Relaxed crystal structures

Rh6CuIn5 (Cmmm), relaxed in r2SCAN:
{"group": "Cmmm", "cell": {"a": 4.473, "b": 13.418, "c": 6.326}, "sites": [["Rh", "4k", 0, 0, 0.2487], ["Rh", "8n", 0, 0.3343, 0.2459], ["Cu", "2b", 0.5, 0, 0], ["In", "2c", 0.5, 0, 0.5], ["In", "4i", 0, 0.1619, 0], ["In", "4j", 0, 0.1674, 0.5]]}

Rh6AgGa5 (Cmmm), relaxed in r2SCAN:
{"group": "Cmmm", "cell": {"a": 4.264, "b": 12.811, "c": 6.079}, "sites": [["Rh", "4k", 0, 0, 0.267], ["Rh", "8n", 0, 0.3271, 0.2541], ["Ag", "2b", 0.5, 0, 0], ["Ga", "2c", 0.5, 0, 0.5], ["Ga", "4i", 0, 0.1606, 0], ["Ga", "4j", 0, 0.1667, 0.5]]}

Rh6AuIn5 (Cmmm), relaxed in r2SCAN:
{"group": "Cmmm", "cell": {"a": 4.513, "b": 13.546, "c": 6.394}, "sites": [["Rh", "4k", 0, 0, 0.2581], ["Rh", "8n", 0, 0.3304, 0.2498], ["Au", "2b", 0.5, 0, 0], ["In", "2c", 0.5, 0, 0.5], ["In", "4i", 0, 0.1613, 0], ["In", "4j", 0, 0.1669, 0.5]]}

Rh6CuGa5 (Cmmm), relaxed in r2SCAN:
{"group": "Cmmm", "cell": {"a": 4.221, "b": 12.68, "c": 5.982}, "sites": [["Rh", "4k", 0, 0, 0.2564], ["Rh", "8n", 0, 0.331, 0.2499], ["Cu", "2b", 0.5, 0, 0], ["Ga", "2c", 0.5, 0, 0.5], ["Ga", "4i", 0, 0.1605, 0], ["Ga", "4j", 0, 0.1672, 0.5]]}

Rh6AgIn5 (Cmmm), relaxed in r2SCAN:
{"group": "Cmmm", "cell": {"a": 4.51, "b": 13.542, "c": 6.386}, "sites": [["Rh", "4k", 0, 0, 0.2586], ["Rh", "8n", 0, 0.3301, 0.2501], ["Ag", "2b", 0.5, 0, 0], ["In", "2c", 0.5, 0, 0.5], ["In", "4i", 0, 0.1607, 0], ["In", "4j", 0, 0.1668, 0.5]]}

Rh6CuIn3Ga2 (Cmmm), relaxed in r2SCAN:
{"group": "Cmmm", "cell": {"a": 4.364, "b": 13.12, "c": 6.24}, "sites": [["Rh", "4k", 0, 0, 0.259], ["Rh", "8n", 0, 0.3288, 0.2632], ["Cu", "2b", 0.5, 0, 0], ["In", "2c", 0.5, 0, 0.5], ["In", "4i", 0, 0.1605, 0], ["Ga", "4j", 0, 0.1666, 0.5]]}

Rh6CuAl5 (Cmmm), relaxed in r2SCAN:
{"group": "Cmmm", "cell": {"a": 4.199, "b": 12.591, "c": 5.942}, "sites": [["Rh", "4k", 0, 0, 0.254], ["Rh", "8n", 0, 0.3317, 0.2501], ["Cu", "2b", 0.5, 0, 0], ["Al", "2c", 0.5, 0, 0.5], ["Al", "4i", 0, 0.163, 0], ["Al", "4j", 0, 0.1672, 0.5]]}
